Relaxed structures from a DFT study of an O vacancy near the interface of amorphous Al2O3 on amorphous InGaZn4O7

They can include metastable forms and reference structures, such as a clean host or a free molecule. Learned potentials proposed many of the starting structures, and made any amorphous part.

A reaction's end (Al52Ga11H2In11O154Zn44), relaxed in r2SCAN:
274
Lattice="11 0 0 0 11 0 0 0 25.5228" pbc="T T T"
Zn 3.583 4.41 0.025
Al 3.636 1.34 0.052
O 5.605 3.956 0.147
Zn 0.544 1.321 0.227
Al 10.694 4.537 0.298
O 8.531 7.619 0.321
Zn 5.065 8.638 0.328
Zn 2.249 7.001 0.415
Ga 6.683 0.47 0.547
In 7.356 5.681 0.494
Zn 10.525 7.87 0.461
O 7.029 9.685 0.631
O 3.228 8.89 0.781
O 5.917 7.121 1.266
Zn 8.626 2.361 1.436
O 3.005 5.587 1.42
O 3.962 1.891 1.704
O 10.402 1.521 1.839
O 1.014 7.628 2.047
O 6.895 1.425 2.119
O 7.789 4.127 2.068
O 10.962 4.354 2.05
In 7.64 8.348 2.217
In 5.699 3.22 2.3
Zn 4.447 6.524 2.378
Zn 1.348 5.66 2.547
Zn 2.444 8.955 2.634
H 9.792 6.418 2.664
Zn 10.697 10.841 2.787
O 9.52 9.27 2.974
O 1.67 10.703 3.024
Ga 3.047 0.981 3.066
Zn 0.332 2.752 3.176
O 4.86 4.893 3.332
H 7.585 6.87 3.276
Zn 10.633 7.701 3.52
In 9.003 4.961 3.645
O 3.841 7.924 3.633
O 6.931 9.683 3.659
O 4.401 0.015 3.828
O 2.171 2.453 3.828
Zn 6.325 0.663 3.866
O 5.53 2.531 4.385
O 1.924 5.497 4.444
Zn 5.284 8.984 4.492
Ga 8.636 10.016 4.617
O 10.207 3.44 4.679
In 3.406 3.889 4.694
O 10.274 0.167 4.763
Zn 5.764 5.798 4.815
O 0.937 8.388 4.855
Zn 2.625 7.315 5.077
O 9.918 6.356 5.2
Zn 1.008 10.344 5.247
O 7.572 5.042 5.254
O 7.69 0.462 5.39
Zn 4.315 0.582 5.697
O 6.331 7.413 5.651
In 0.37 4.854 5.786
Zn 9.425 1.568 5.923
O 8.891 8.702 5.88
Ga 8.114 6.908 5.969
O 4.663 4.7 6.089
O 2.457 0.283 6.164
In 6.482 3.287 6.173
O 5.044 9.804 6.236
In 10.744 7.966 6.621
O 1.854 3.615 6.659
O 3.271 7.751 6.835
Zn 6.65 10.826 6.926
O 5.418 1.505 7.042
Zn 1.543 1.682 7.02
O 8.228 2.518 7.142
Zn 5.364 8.196 7.294
O 0.79 9.549 7.409
Zn 2.866 9.638 7.38
O 0.601 6.194 7.468
O 10.724 1.508 7.574
O 8.724 6.917 7.792
Zn 4.696 5.152 7.973
O 6.266 4.074 8.207
Zn 2.371 6.821 8.235
O 6.746 9.632 8.439
Zn 9.726 2.898 8.537
Ga 1.996 3.862 8.526
Zn 4.257 1.21 8.571
O 5.59 6.783 8.573
Zn 0.068 10.864 8.622
Zn 7.007 2.377 8.776
O 2.581 2.141 8.883
Zn 7.308 5.654 8.875
O 3.859 10.328 8.924
Zn 10.25 5.753 8.956
O 3.137 5.144 9.137
In 8.338 8.537 9.188
O 0.411 4.017 9.412
O 8.805 4.494 9.351
O 9.539 10.163 9.679
O 5.709 1.413 9.93
O 2.373 7.749 9.865
O 8.575 2.061 10.059
Zn 5.698 10.255 10.083
O 1.174 10.988 10.244
O 10.443 7.166 10.269
Zn 5.524 7.299 10.423
O 7.529 7.096 10.457
In 2.853 9.631 10.685
Ga 8.579 0.394 10.809
In 2.152 1.718 10.969
Ga 8.435 3.695 11.1
Ga 1.089 7.282 11.062
Zn 3.478 5.126 11.216
O 6.613 3.924 11.34
O 4.771 8.87 11.262
O 7.21 10.349 11.323
Ga 5.421 2.494 11.381
Zn 0.419 4.415 11.371
Zn 10.798 10.002 11.402
O 3.717 3.204 11.519
Zn 8.992 6.959 11.748
O 3.488 0.336 11.811
O 9.618 4.949 11.843
O 1.711 5.784 12.045
O 4.94 6.152 11.96
O 1.203 8.834 12.046
O 9.789 0.441 12.179
O 0.735 2.679 12.159
O 9.412 8.663 12.653
Zn 6.48 5.319 12.766
O 8.457 2.65 12.871
Zn 4.737 7.858 12.987
Zn 7.75 9.589 13.012
O 5.644 1.631 13.115
Ga 10.19 2 13.128
Al 4.128 0.543 13.41
O 8.01 6.239 13.609
Zn 0.023 8.596 13.689
Zn 9.673 5.286 13.792
O 3.01 7.539 13.872
Zn 4.312 3.277 14.032
Al 2.006 6.078 14.012
Ga 7.116 2.428 14.101
Zn 1.582 2.688 14.136
O 6.349 8.328 14.097
O 2.723 4.433 14.218
O 0.22 6.676 14.219
O 3.206 1.67 14.296
O 6.188 4.078 14.322
O 4.233 9.989 14.324
O 0.21 1.25 14.412
O 10.524 3.726 14.386
O 7.216 10.644 14.592
O 1.246 9.629 14.838
Al 2.865 8.926 14.936
Al 7.577 7.318 14.966
Al 5.795 9.764 15.24
Al 0.37 0.002 15.552
O 7.802 1.892 15.753
O 9.05 7.821 15.845
Al 8.134 0.184 15.965
Al 5.895 4.776 16.043
O 4.347 5.699 15.996
O 1.823 6.014 15.979
Al 0.184 6.713 16.046
O 9.717 10.418 15.951
O 4.59 3.252 16.141
Al 10.755 3.765 16.105
Al 2.962 4.439 16.129
O 6.825 6.372 16.225
O 1.492 3.255 16.251
O 5.33 0.16 16.54
O 10.105 5.413 16.578
O 3.193 8.418 16.584
O 6.373 8.9 16.687
O 7.392 4.151 16.974
Al 9.733 8.965 16.971
O 0.9 0.531 17.064
Al 4.833 1.784 17.082
O 0.334 8.191 17.065
O 9.848 2.854 17.24
Al 3.507 6.495 17.392
Al 1.615 1.996 17.521
Al 7.957 2.526 17.518
Al 8.542 5.371 17.523
O 7.739 0.019 17.717
Al 6.423 7.457 17.784
Al 1.926 8.652 17.818
O 3.284 1.526 17.923
O 3.063 4.729 17.917
Al 6.082 10.245 17.96
O 6.16 2.325 18.19
O 5.022 6.56 18.424
O 7.781 6.598 18.562
O 2.419 7.197 18.621
O 9.478 9.429 18.673
O 2.215 10.03 18.835
O 1.09 2.934 18.921
O 8.778 1.898 19.099
Al 10.192 3.067 19.099
O 9.175 4.575 19.081
O 5.991 8.821 19.067
Al 8.94 0.137 19.241
Al 3.329 0.337 19.237
O 5.087 0.119 19.314
Al 2.502 4.181 19.467
Al 5.734 3.091 19.703
O 6.449 4.685 20.044
O 3.931 3.094 20.073
O 1.133 5.288 20.07
Al 8.188 5.619 20.139
Al 5.194 5.932 20.064
Al 9.998 8.51 20.076
O 0.725 8.4 20.155
O 10.686 0.235 20.269
Al 2.021 6.958 20.329
Al 1.195 10.128 20.425
O 9.329 6.998 20.468
O 3.573 5.578 20.625
Al 5.04 8.65 20.555
O 7.768 10.797 20.571
Al 6.111 0.335 20.841
O 2.467 0.403 20.792
O 10.523 3.012 20.947
O 3.312 8.341 20.973
O 5.889 2.053 21.127
O 5.87 7.165 21.17
Al 0.571 4.343 21.418
Al 10.755 1.409 21.673
O 9.521 9.173 21.673
O 5.319 9.979 21.661
Al 4.225 2.602 21.81
O 2.194 3.738 22.024
O 8.393 5.51 22
O 1.838 6.64 22.14
Al 9.046 7.26 22.202
Al 8.4 10.457 22.258
O 0.969 10.036 22.375
Al 3.285 5.33 22.49
Al 2.368 0.292 22.587
O 9.267 1.08 22.56
O 3.975 1.133 22.777
O 4.693 4.05 22.768
Al 2.974 8.067 22.75
O 1.097 1.593 22.914
O 6.856 0.312 23.017
O 10.796 4.806 22.956
Al 5.976 7.219 23.045
O 4.216 6.827 23.142
O 7.667 7.868 23.071
Al 8.974 4.537 23.31
O 10.448 7.472 23.293
O 7.565 3.33 23.36
Al 10.62 9.288 23.389
Al 5.097 10.566 23.392
O 3.278 9.834 23.496
Al 7.932 1.625 23.58
Al 0.839 6.341 23.671
Al 1.678 3.229 23.759
Al 6.033 4.151 23.904
O 8.957 9.893 23.942
O 2.285 5.069 24.07
O 6.513 5.815 24.066
O 5.789 8.866 24.082
O 1.957 7.852 24.244
Al 7.719 8.818 24.625
O 3.075 2.742 24.754
O 0.393 3.116 25.044
Al 2.123 9.57 25.015
O 5.079 0.405 25.109
O 9.06 4.694 25.098
O 0.297 9.512 25.108
O 8.042 1.469 25.306
O 0.341 6.124 25.43
O 2.175 0.331 25.484

A reaction's end (Al52Ga11H2In11O154Zn44), relaxed in r2SCAN:
274
Lattice="11 0 0 0 11 0 0 0 25.5228" pbc="T T T"
Al 3.59 1.357 0.044
Zn 3.567 4.415 0.03
O 5.566 3.973 0.128
Zn 0.523 1.337 0.215
Al 10.629 4.58 0.339
O 8.518 7.683 0.303
Zn 5.019 8.606 0.325
Zn 2.22 6.957 0.378
Ga 6.618 0.588 0.48
In 7.315 5.703 0.498
Zn 10.533 7.909 0.481
O 7.024 9.818 0.491
O 3.175 8.846 0.777
O 3.01 5.61 1.437
O 6.004 7.239 1.417
Zn 8.613 2.348 1.455
O 3.963 1.871 1.694
O 10.404 1.52 1.837
In 7.692 8.635 2.028
O 6.879 1.423 2.111
O 7.715 4.164 2.068
O 10.808 4.469 2.136
O 0.876 7.586 2.114
In 5.658 3.222 2.326
Zn 4.461 6.518 2.429
Zn 1.352 5.65 2.591
Zn 2.387 8.893 2.631
Zn 10.722 10.856 2.81
O 9.541 9.231 2.94
O 1.687 10.657 3.048
Ga 3.065 0.944 3.061
Zn 0.358 2.739 3.157
H 7.753 6.748 3.281
O 4.869 4.898 3.394
O 3.804 7.923 3.635
Zn 10.658 7.737 3.678
O 6.962 9.598 3.665
O 2.183 2.425 3.795
In 8.937 4.506 3.785
H 7.316 7.136 3.763
O 4.454 10.982 3.795
Zn 6.374 0.664 3.871
O 5.516 2.494 4.424
Zn 5.212 9.04 4.44
O 1.958 5.479 4.459
Ga 8.672 9.973 4.639
O 10.298 0.078 4.784
O 10.293 3.226 4.805
In 3.396 3.839 4.754
O 9.862 6.221 4.751
Zn 5.723 5.739 4.953
O 0.979 8.37 4.976
Zn 2.653 7.276 5.123
Zn 1.078 10.342 5.258
O 7.705 0.402 5.384
O 7.573 4.973 5.372
O 6.429 7.39 5.577
Zn 4.365 0.614 5.668
In 0.388 4.844 5.77
O 9.015 8.573 5.78
Zn 9.486 1.545 5.934
Ga 8.199 6.816 5.955
O 2.52 0.299 6.147
In 6.472 3.221 6.245
O 4.665 4.635 6.167
O 5.054 9.785 6.225
O 1.912 3.608 6.664
In 10.804 8.054 6.774
O 3.352 7.722 6.855
Zn 6.665 10.805 6.944
Zn 1.574 1.683 7
O 5.442 1.456 7.075
O 8.231 2.425 7.176
Zn 5.447 8.158 7.255
O 0.611 6.209 7.416
Zn 2.983 9.64 7.356
O 0.901 9.609 7.479
O 10.768 1.504 7.588
O 8.824 6.896 7.757
Zn 4.718 5.1 8.047
Zn 2.416 6.807 8.235
O 6.279 4.013 8.276
O 6.789 9.564 8.415
Zn 9.745 2.89 8.526
Ga 2.021 3.847 8.532
Zn 4.272 1.211 8.602
O 5.648 6.747 8.551
Zn 0.125 10.906 8.673
Zn 7.051 2.322 8.821
O 2.608 2.139 8.93
Zn 7.326 5.613 8.895
Zn 10.28 5.729 8.941
O 3.911 10.32 8.944
O 3.144 5.139 9.175
In 8.391 8.511 9.223
O 0.434 4.032 9.411
O 8.83 4.476 9.352
O 9.582 10.158 9.689
O 2.37 7.753 9.854
O 5.735 1.386 9.96
O 8.626 2.046 10.088
Zn 5.72 10.222 10.067
O 10.444 7.168 10.242
O 1.202 -0.001 10.302
Zn 5.546 7.285 10.404
O 7.55 7.062 10.455
In 2.873 9.626 10.687
Ga 8.605 0.372 10.818
In 2.188 1.723 11.012
Ga 8.463 3.687 11.11
Ga 1.089 7.28 11.05
Zn 3.481 5.127 11.235
O 6.64 3.915 11.345
O 4.785 8.844 11.254
O 7.245 10.293 11.292
Ga 5.454 2.483 11.395
Zn 0.438 4.411 11.369
Zn 10.825 10.011 11.431
O 3.758 3.209 11.59
O 3.525 0.325 11.818
O 9.639 4.952 11.845
Zn 9.008 6.942 11.754
O 4.957 6.146 11.952
O 1.714 5.791 12.05
O 1.214 8.818 12.053
O 9.777 0.416 12.223
O 0.74 2.677 12.169
O 9.418 8.641 12.659
Zn 6.495 5.316 12.759
O 8.47 2.656 12.883
Zn 4.743 7.846 12.98
Zn 7.763 9.582 13.013
O 5.671 1.613 13.125
Ga 10.196 1.994 13.137
Al 4.148 0.544 13.42
O 8.017 6.229 13.615
Zn 0.03 8.586 13.692
Zn 9.682 5.282 13.796
O 3.019 7.538 13.877
Zn 4.301 3.296 13.98
Al 2.006 6.085 14.013
Ga 7.12 2.437 14.105
O 6.349 8.319 14.099
Zn 1.583 2.69 14.15
O 2.714 4.441 14.225
O 0.226 6.671 14.233
O 3.216 1.679 14.287
O 6.179 4.08 14.314
O 4.236 9.988 14.326
O 0.222 1.25 14.418
O 10.526 3.723 14.393
O 7.22 10.631 14.592
O 1.246 9.627 14.84
Al 2.868 8.929 14.934
Al 7.579 7.313 14.964
Al 5.796 9.757 15.234
Al 0.37 -0.001 15.554
O 7.795 1.892 15.754
O 9.041 7.826 15.846
O 9.714 10.425 15.949
Al 8.13 0.186 15.962
Al 5.886 4.774 16.034
O 4.35 5.707 15.991
O 1.835 6.03 15.996
O 4.581 3.259 16.131
Al 10.748 3.771 16.11
Al 2.973 4.434 16.127
Al 0.189 6.712 16.058
O 6.839 6.366 16.233
O 1.487 3.263 16.253
O 5.321 0.167 16.533
O 10.096 5.419 16.581
O 3.189 8.428 16.585
O 6.356 8.901 16.688
O 7.378 4.147 16.967
Al 9.727 8.97 16.964
O 0.895 0.53 17.068
Al 4.82 1.791 17.072
O 0.327 8.199 17.067
O 9.842 2.852 17.238
Al 3.483 6.505 17.374
Al 1.601 2.001 17.518
Al 7.943 2.53 17.516
Al 8.509 5.392 17.503
O 7.726 0.024 17.712
Al 6.403 7.466 17.785
Al 1.919 8.665 17.815
O 3.272 1.538 17.918
O 3.063 4.733 17.913
Al 6.065 10.253 17.954
O 6.142 2.329 18.19
O 4.997 6.576 18.418
O 7.757 6.609 18.568
O 2.401 7.205 18.614
O 9.464 9.438 18.663
O 2.204 10.04 18.838
O 1.076 2.942 18.918
O 8.761 1.908 19.097
Al 10.173 3.08 19.088
O 9.149 4.582 19.065
O 5.974 8.834 19.067
Al 8.922 0.146 19.23
Al 3.307 0.356 19.237
O 5.064 0.126 19.311
Al 2.482 4.189 19.454
Al 5.71 3.099 19.699
O 6.423 4.693 20.041
O 3.905 3.103 20.073
O 1.114 5.296 20.056
Al 8.17 5.625 20.127
Al 5.166 5.939 20.054
O 0.71 8.414 20.149
Al 9.986 8.51 20.055
O 10.663 0.251 20.264
Al 2.001 6.965 20.318
Al 1.172 10.143 20.416
O 9.33 6.993 20.452
Al 5.012 8.662 20.544
O 3.546 5.589 20.622
O 7.742 10.813 20.557
Al 6.084 0.345 20.829
O 2.432 0.428 20.789
O 10.503 3.033 20.935
O 3.285 8.354 20.968
O 5.863 2.062 21.128
O 5.833 7.175 21.162
Al 0.552 4.36 21.409
O 9.496 9.181 21.644
Al 10.73 1.434 21.661
O 5.294 9.99 21.657
Al 4.196 2.619 21.808
O 2.165 3.756 22.036
O 8.36 5.542 21.996
O 1.803 6.648 22.13
Al 9.017 7.287 22.176
Al 8.391 10.485 22.229
O 0.941 10.055 22.368
O 9.232 1.115 22.531
Al 3.254 5.343 22.486
Al 2.329 0.317 22.585
Al 2.939 8.079 22.738
O 3.937 1.149 22.768
O 4.665 4.071 22.762
O 1.051 1.617 22.93
O 6.834 0.32 23.019
O 10.775 4.812 22.951
Al 5.937 7.238 23.028
O 7.627 7.906 23.029
O 4.179 6.841 23.137
O 7.533 3.372 23.332
Al 8.95 4.568 23.302
O 10.41 7.484 23.282
Al 10.603 9.296 23.376
Al 5.054 10.584 23.377
Al 7.898 1.664 23.545
O 3.246 9.844 23.489
Al 0.799 6.354 23.659
Al 1.627 3.269 23.775
Al 6.005 4.185 23.894
O 8.955 9.922 23.903
O 2.258 5.098 24.079
O 6.47 5.859 24.079
O 5.742 8.858 24.084
O 1.917 7.862 24.229
Al 7.685 8.874 24.549
O 3.021 2.759 24.759
Al 2.095 9.572 25.007
O 5.023 0.432 25.074
O 0.37 3.168 25.101
O 9.025 4.746 25.084
O 0.272 9.524 25.098
O 8.009 1.554 25.277
O 0.313 6.146 25.432
O 2.149 0.329 25.48

A reaction's end (Al52Ga11H2In11O154Zn44), relaxed in r2SCAN:
274
Lattice="11 0 0 0 11 0 0 0 25.5228" pbc="T T T"
Al 3.609 1.325 0.064
O 5.533 3.722 0.123
Zn 0.594 1.351 0.214
Zn 3.601 4.255 0.156
Zn 2.421 6.81 0.161
O 8.584 7.705 0.265
Al 10.625 4.591 0.358
In 7.381 5.898 0.4
Zn 5.041 8.766 0.36
Ga 6.629 0.468 0.457
Zn 10.592 7.895 0.516
O 7.064 9.718 0.57
O 3.15 8.783 0.753
O 3.025 5.577 1.439
O 5.918 7.38 1.396
Zn 8.676 2.031 1.598
O 3.929 1.886 1.704
O 10.55 1.501 1.877
H 7.201 5.119 1.898
O 6.745 1.244 2.084
O 10.79 4.528 2.165
O 0.807 7.61 2.173
In 7.72 8.411 2.173
In 5.858 3.195 2.321
Zn 4.509 6.518 2.381
Zn 1.357 5.739 2.554
Zn 2.386 8.851 2.6
O 7.989 3.329 2.795
Zn 10.811 10.842 2.836
H 8.487 6.832 2.996
O 9.561 9.362 2.96
Ga 3.077 0.95 3.066
O 1.738 10.633 3.078
Zn 0.356 2.785 3.205
O 4.958 4.878 3.32
O 3.817 7.899 3.628
In 9.025 4.775 3.748
Zn 10.596 7.813 3.712
O 6.973 9.582 3.691
O 2.19 2.432 3.827
O 4.432 10.966 3.825
Zn 6.341 0.589 3.852
O 2.026 5.476 4.414
O 5.41 2.488 4.456
Zn 5.232 9.015 4.455
In 3.499 3.846 4.642
Ga 8.68 10.04 4.607
O 10.329 0.163 4.818
O 10.349 3.359 4.822
Zn 5.784 5.81 4.845
O 10.033 6.281 4.946
O 1.002 8.399 4.981
Zn 2.671 7.295 5.106
Zn 1.086 10.359 5.288
O 7.696 0.451 5.36
O 7.617 5.096 5.351
O 6.392 7.446 5.595
Zn 4.379 0.662 5.672
O 9.029 8.624 5.74
In 0.494 4.876 5.767
Zn 9.505 1.632 5.891
Ga 8.167 6.912 5.94
O 4.697 4.713 6.085
O 2.531 0.333 6.179
In 6.494 3.281 6.176
O 5.032 9.815 6.236
O 1.943 3.636 6.693
In 10.801 8.022 6.738
O 3.346 7.732 6.855
Zn 6.668 10.817 6.911
Zn 1.573 1.722 6.993
O 5.482 1.494 7.097
O 8.251 2.506 7.116
Zn 5.434 8.186 7.26
Zn 2.988 9.657 7.342
O 0.643 6.207 7.447
O 0.885 9.592 7.472
O 10.774 1.542 7.595
O 8.853 6.976 7.742
Zn 4.723 5.147 7.968
O 6.284 4.053 8.216
Zn 2.426 6.827 8.247
O 6.793 9.597 8.402
Zn 9.734 2.912 8.514
Zn 4.273 1.216 8.59
Ga 2.038 3.864 8.553
O 5.653 6.771 8.551
Zn 0.133 10.917 8.648
Zn 7.016 2.34 8.751
O 2.618 2.153 8.938
Zn 7.324 5.633 8.881
O 3.91 10.329 8.942
Zn 10.292 5.754 8.95
O 3.182 5.152 9.157
In 8.382 8.543 9.223
O 8.835 4.505 9.33
O 0.445 4.053 9.419
O 9.586 10.18 9.666
O 5.738 1.402 9.949
O 2.392 7.749 9.876
O 8.592 2.066 10.046
Zn 5.719 10.241 10.056
O 1.206 0.006 10.286
O 10.457 7.181 10.255
O 7.559 7.075 10.441
Zn 5.549 7.297 10.405
In 2.876 9.634 10.684
Ga 8.601 0.394 10.789
In 2.189 1.727 11.011
Ga 8.453 3.696 11.086
Ga 1.1 7.289 11.064
Zn 3.494 5.137 11.222
O 6.634 3.933 11.326
O 4.794 8.86 11.253
O 7.259 10.292 11.267
Ga 5.455 2.494 11.386
Zn 0.439 4.419 11.376
Zn 10.823 10.022 11.416
O 3.758 3.218 11.583
Zn 9.011 6.953 11.749
O 3.526 0.331 11.814
O 9.632 4.951 11.833
O 4.962 6.158 11.949
O 1.722 5.792 12.048
O 1.215 8.837 12.051
O 9.781 0.444 12.185
O 0.744 2.684 12.168
O 9.42 8.658 12.647
Zn 6.494 5.32 12.757
O 8.461 2.66 12.865
Zn 4.741 7.857 12.979
Zn 7.758 9.59 13.001
O 5.672 1.619 13.114
Ga 10.191 2.006 13.129
Al 4.151 0.544 13.416
O 8.018 6.237 13.605
Zn 0.027 8.591 13.687
Zn 9.676 5.28 13.788
O 3.017 7.539 13.874
Zn 4.302 3.294 13.982
Al 2.007 6.083 14.014
Ga 7.121 2.438 14.1
Zn 1.583 2.682 14.148
O 6.352 8.323 14.091
O 2.714 4.438 14.22
O 0.22 6.672 14.22
O 3.217 1.676 14.283
O 6.18 4.082 14.309
O 4.236 9.986 14.323
O 0.215 1.242 14.402
O 10.515 3.719 14.387
O 7.219 10.634 14.584
O 1.244 9.625 14.837
Al 2.866 8.927 14.936
Al 7.577 7.313 14.962
Al 5.797 9.757 15.232
Al 0.364 10.996 15.546
O 7.796 1.892 15.748
O 9.045 7.82 15.84
O 9.71 10.419 15.947
Al 8.127 0.185 15.96
Al 5.885 4.773 16.034
O 4.345 5.704 15.993
O 1.823 6.022 15.983
Al 0.179 6.713 16.047
O 4.582 3.254 16.128
Al 10.747 3.769 16.105
Al 2.968 4.434 16.123
O 1.485 3.257 16.244
O 6.827 6.367 16.224
O 5.325 0.164 16.528
O 10.095 5.415 16.577
O 3.186 8.423 16.587
O 6.356 8.896 16.685
O 7.38 4.146 16.964
Al 9.723 8.966 16.965
O 0.892 0.528 17.057
Al 4.821 1.786 17.072
O 0.323 8.195 17.062
O 9.841 2.85 17.233
Al 3.489 6.498 17.384
Al 1.602 1.994 17.51
Al 7.944 2.526 17.516
Al 8.521 5.376 17.513
O 7.724 0.019 17.709
Al 6.407 7.457 17.785
Al 1.913 8.656 17.817
O 3.27 1.529 17.913
O 3.061 4.726 17.909
Al 6.065 10.246 17.952
O 6.141 2.328 18.19
O 5.001 6.57 18.427
O 7.761 6.595 18.564
O 2.395 7.193 18.612
O 9.455 9.423 18.666
O 2.189 10.034 18.837
O 1.078 2.929 18.91
O 8.764 1.9 19.09
Al 10.179 3.066 19.09
O 9.152 4.567 19.07
O 5.981 8.826 19.066
Al 8.922 0.138 19.234
Al 3.296 0.348 19.238
O 5.056 0.119 19.301
Al 2.486 4.176 19.451
Al 5.705 3.094 19.701
O 6.424 4.686 20.042
O 3.9 3.091 20.075
O 1.119 5.274 20.052
Al 8.167 5.6 20.137
Al 5.172 5.937 20.069
Al 9.967 8.488 20.063
O 0.697 8.399 20.152
O 10.649 0.241 20.263
Al 1.998 6.946 20.318
Al 1.156 10.133 20.418
O 9.315 6.97 20.465
Al 5.019 8.652 20.546
O 3.553 5.576 20.629
O 7.736 10.822 20.557
Al 6.077 0.346 20.818
O 2.42 0.419 20.791
O 10.516 3.017 20.935
O 3.286 8.341 20.953
O 5.859 2.057 21.125
O 5.839 7.171 21.181
Al 0.567 4.343 21.413
O 9.454 9.159 21.641
O 5.298 9.989 21.646
Al 10.732 1.418 21.671
Al 4.197 2.61 21.819
O 8.364 5.5 22.01
O 2.174 3.75 22.057
O 1.8 6.62 22.123
Al 8.999 7.26 22.192
Al 8.382 10.49 22.23
O 0.916 10.057 22.36
O 9.236 1.11 22.543
Al 3.268 5.328 22.506
Al 2.325 0.309 22.591
Al 2.927 8.077 22.716
O 3.941 1.133 22.768
O 4.674 4.049 22.78
O 1.047 1.613 22.944
O 6.834 0.321 23.041
O 10.793 4.782 22.961
O 4.162 6.847 23.141
Al 5.921 7.232 23.062
O 7.632 7.827 23.107
Al 8.962 4.526 23.313
O 10.409 7.47 23.265
O 7.548 3.331 23.385
Al 10.592 9.282 23.384
Al 5.053 10.559 23.369
O 3.23 9.83 23.471
Al 7.926 1.629 23.608
Al 0.779 6.343 23.649
Al 1.619 3.276 23.792
O 8.947 9.918 23.892
Al 5.997 4.109 23.954
O 2.287 5.1 24.108
O 6.383 5.81 24.111
O 5.744 8.875 24.072
O 1.893 7.86 24.19
Al 7.714 8.864 24.592
O 2.986 2.703 24.763
Al 2.084 9.542 25.009
O 5.008 0.346 25.09
O 0.376 3.176 25.134
O 9.045 4.75 25.08
O 0.268 9.515 25.093
O 8.058 1.459 25.336
O 0.352 6.137 25.442
O 2.17 0.288 25.502
